Relaxed structures: Im-3m Cr(110) on Pnma LaYO3(100)

4 cells of Cr(110) on 1 of LaYO3(100), with [001] along [001]; the film is strained by +1.7% and −0.6% in the plane and −0.6% along its normal. The learned potential PET-MAD placed the film on the substrate, for up to three pairs of terminations. DFT then relaxed up to 6 Å on each side of the interface, with the rest of the substrate held and the rest of the film rigid, and the same atoms of each slab alone.

The interface (Cr48La12O36Y12), relaxed in r2SCAN+rVV10:
108
Lattice="5.8676 0 0 0 8.4871 0 0 0 43.2" pbc="T T F"
O 5.118 0.135 7.018
O 5.119 4.106 7.02
O 2.282 2.12 7.485
La 5.817 6.365 7.669
Y 3.102 0.098 7.879
Y 3.101 4.144 7.88
La 0.062 2.122 7.972
O 3.574 6.364 8.09
O 1.266 4.877 9.042
O 1.265 7.856 9.039
O 4.008 0.545 9.751
O 4.009 3.692 9.751
O 0.772 2.121 10.429
La 2.799 6.365 10.515
Y 0.029 0.01 10.833
Y 0.031 4.232 10.834
O 5.147 6.366 11.134
La 3.021 2.121 11.194
O 1.808 4.83 12.037
O 1.808 7.901 12.037
O 4.741 0.587 12.718
O 4.741 3.657 12.718
O 2.17 2.122 13.533
La 0.093 6.365 13.594
Y 2.934 0 13.896
Y 2.934 4.244 13.896
La 5.774 2.122 14.198
O 3.697 6.365 14.26
O 1.126 4.83 15.075
O 1.126 7.901 15.075
O 4.06 0.587 15.756
O 4.06 3.657 15.756
O 0.764 2.122 16.57
La 2.841 6.365 16.632
Y 0 0 16.934
Y 0 4.244 16.934
La 3.027 2.122 17.236
O 5.104 6.365 17.297
O 1.808 4.83 18.112
O 1.808 7.901 18.112
O 4.741 0.587 18.793
O 4.741 3.657 18.793
O 2.225 2.122 19.639
La 0.108 6.365 19.705
Y 2.947 4.259 19.962
Y 2.946 8.472 19.961
La 5.807 2.123 20.236
O 3.705 6.365 20.282
O 1.155 4.834 21.21
O 1.152 7.898 21.207
O 4.031 0.447 21.873
O 4.039 3.787 21.866
O 0.628 2.121 22.456
La 2.891 6.37 22.674
La 2.863 2.121 23.095
Y 5.834 4.254 23.066
Y 5.833 8.476 23.066
O 5.129 6.365 23.348
O 1.9 4.874 24.323
O 1.901 7.867 24.321
Cr 4.972 6.37 25.575
Cr 3.435 0.047 25.674
Cr 4.973 2.126 25.726
Cr 3.434 4.205 25.673
Cr 1.995 6.37 25.741
Cr 0.662 0.072 25.853
Cr 0.661 4.181 25.854
Cr 2.032 2.126 25.977
Cr 4.961 4.257 27.828
Cr 0.559 6.37 27.828
Cr 3.502 6.37 27.793
Cr 4.961 8.482 27.828
Cr 0.542 2.126 27.902
Cr 3.525 2.126 27.869
Cr 2.04 4.283 27.893
Cr 2.04 8.456 27.893
Cr 2.033 2.126 29.94
Cr 4.964 2.126 29.943
Cr 0.56 4.254 29.939
Cr 3.502 4.253 29.935
Cr 2.033 6.37 29.942
Cr 4.962 6.37 29.924
Cr 0.56 8.485 29.939
Cr 3.502 8.486 29.935
Cr 2.03 0.004 32.016
Cr 4.963 0.004 32.016
Cr 0.563 2.126 32.016
Cr 3.497 2.126 32.016
Cr 2.03 4.248 32.016
Cr 4.963 4.248 32.016
Cr 0.563 6.37 32.016
Cr 3.497 6.37 32.016
Cr 0.563 0.004 34.09
Cr 3.497 0.004 34.09
Cr 2.03 2.126 34.09
Cr 4.963 2.126 34.09
Cr 0.563 4.248 34.09
Cr 3.497 4.248 34.09
Cr 2.03 6.37 34.09
Cr 4.963 6.37 34.09
Cr 2.03 0.004 36.163
Cr 4.963 0.004 36.163
Cr 0.563 2.126 36.163
Cr 3.497 2.126 36.163
Cr 2.03 4.248 36.163
Cr 4.963 4.248 36.163
Cr 0.563 6.37 36.163
Cr 3.497 6.37 36.163

The strained slab of Im-3m Cr(110) alone (Cr48), relaxed in r2SCAN+rVV10:
48
Lattice="5.8676 0 0 0 8.4871 0 0 0 24" pbc="T T F"
Cr 0.47 0.01 6.816
Cr 3.404 0.01 6.816
Cr 1.937 2.132 6.816
Cr 4.87 2.132 6.816
Cr 0.47 4.254 6.816
Cr 3.404 4.254 6.816
Cr 1.937 6.376 6.816
Cr 4.87 6.376 6.816
Cr 1.937 0.01 8.889
Cr 4.87 0.01 8.889
Cr 0.47 2.132 8.889
Cr 3.404 2.132 8.889
Cr 1.937 4.254 8.889
Cr 4.87 4.254 8.889
Cr 0.47 6.376 8.889
Cr 3.404 6.376 8.889
Cr 0.47 0.01 10.963
Cr 3.404 0.01 10.963
Cr 1.937 2.132 10.963
Cr 4.87 2.132 10.963
Cr 0.47 4.254 10.963
Cr 3.404 4.254 10.963
Cr 1.937 6.376 10.963
Cr 4.87 6.376 10.963
Cr 1.937 0.01 13.037
Cr 4.87 0.01 13.037
Cr 0.47 2.132 13.037
Cr 3.404 2.132 13.037
Cr 1.937 4.254 13.037
Cr 4.87 4.254 13.037
Cr 0.47 6.376 13.037
Cr 3.404 6.376 13.037
Cr 0.47 0.01 15.111
Cr 3.404 0.01 15.111
Cr 1.937 2.132 15.111
Cr 4.87 2.132 15.111
Cr 0.47 4.254 15.111
Cr 3.404 4.254 15.111
Cr 1.937 6.376 15.111
Cr 4.87 6.376 15.111
Cr 1.937 0.01 17.184
Cr 4.87 0.01 17.184
Cr 0.47 2.132 17.184
Cr 3.404 2.132 17.184
Cr 1.937 4.254 17.184
Cr 4.87 4.254 17.184
Cr 0.47 6.376 17.184
Cr 3.404 6.376 17.184
